Relaxed crystal structures

Rb2Fe3S4 (Ibam), relaxed in r2SCAN:
{"group": "Ibam", "cell": {"a": 5.514, "b": 11.126, "c": 13.456}, "sites": [["Rb", "8j", 0.2374, 0.1214, 0], ["Fe", "4b", 0.5, 0, 0.25], ["Fe", "8g", 0, 0.2411, 0.25], ["S", "16k", 0.2315, 0.3701, 0.1539]]}

Fe3Cr3S8 (R-3m), relaxed in r2SCAN:
{"group": "R-3m", "cell": {"a": 7.045, "c": 17.115}, "sites": [["Fe", "3a", 0, 0, 0], ["Cr", "9d", 0.5, 0, 0.5], ["Fe", "6c", 0, 0, 0.3784], ["S", "6c", 0, 0, 0.2421], ["S", "18h", 0.1573, 0.8427, 0.0866]]}

RbFe4S5 (C2/m), relaxed in r2SCAN:
{"group": "I2/m", "cell": {"a": 8.52, "b": 14.396, "c": 8.293, "beta": 91.43}, "sites": [["Rb", "4i", 0.39, 0, 0.2141], ["Fe", "8j", 0.2121, 0.2444, 0.0899], ["Fe", "8j", 0.9063, 0.2425, 0.2145], ["S", "4g", 0, 0.3324, 0], ["S", "8j", 0.1114, 0.1559, 0.2915], ["S", "8j", 0.701, 0.1545, 0.116]]}

Rb3Fe2S4 (P21/m), relaxed in r2SCAN:
{"group": "P2_1/m", "cell": {"a": 7.028, "b": 11.219, "c": 7.127, "beta": 115.62}, "sites": [["Rb", "2e", 0.4793, 0.25, 0.5403], ["Rb", "4f", 0.2653, 0.5157, 0.7151], ["Fe", "4f", -0.0285, 0.1298, 0.9579], ["S", "4f", 0.2327, 0.0305, 0.2255], ["S", "2e", 0.7644, 0.25, 0.0533], ["S", "2e", 0.0566, 0.25, 0.7405]]}

Cs3Fe2S4 (P2/m), relaxed in r2SCAN:
{"group": "P2/m", "cell": {"a": 7.219, "b": 5.5, "c": 7.641, "beta": 110.78}, "sites": [["Cs", "1a", 0, 0, 0], ["Cs", "2n", 0.4198, 0.5, 0.2435], ["Fe", "2k", 0, 0.2528, 0.5], ["S", "2m", 0.2494, 0, 0.5002], ["S", "2n", 0.0983, 0.5, 0.7627]]}

K3Fe2S4 (P21/m), relaxed in r2SCAN:
{"group": "P2_1/m", "cell": {"a": 6.694, "b": 11.01, "c": 6.846, "beta": 114.09}, "sites": [["K", "2e", 0.4709, 0.25, 0.5405], ["K", "4f", 0.2632, 0.5189, 0.7116], ["Fe", "4f", 0.9643, 0.1305, 0.9504], ["S", "4f", 0.2359, 0.0367, 0.2308], ["S", "2e", 0.7363, 0.25, 0.0431], ["S", "2e", 0.0516, 0.25, 0.7179]]}

RbK2Fe2S4 (Cmcm), relaxed in r2SCAN:
{"group": "Cmcm", "cell": {"a": 11.193, "b": 7.497, "c": 11.271}, "sites": [["Rb", "4c", 0, 0.0159, 0.25], ["K", "8e", 0.2266, 0, 0], ["Fe", "8f", 0, 0.4738, 0.1311], ["S", "8f", 0, 0.2677, 0.5232], ["S", "8g", 0.1632, 0.4232, 0.25]]}

Rb2KFe2S4 (Cmcm), relaxed in r2SCAN:
{"group": "Cmcm", "cell": {"a": 12.125, "b": 7.438, "c": 10.93}, "sites": [["Rb", "8e", 0.2246, 0, 0], ["K", "4c", 0, 0.0121, 0.25], ["Fe", "8f", 0, 0.4511, 0.1298], ["S", "8f", 0, 0.2708, 0.5427], ["S", "8g", 0.1494, 0.3721, 0.25]]}
